Relaxed structures from a DFT study of the gas-phase addition OsO4 + HCl → OsO3(OH)Cl

They can include metastable forms and fragments. Learned potentials proposed many of the starting structures.

A free molecule (1 Cl, 1 H, 4 O and 1 Os atoms, singlet), relaxed in ωB97X-D3(BJ):
7
pbc="F F F"
Os 0.018 -0.245 0.469
Cl -0.748 -0.717 -1.766
O 0.443 1.354 -0.46
H 0.167 1.255 -1.388
O -1.528 -0.6 1.002
O 0.955 -1.628 0.369
O 0.692 0.581 1.773
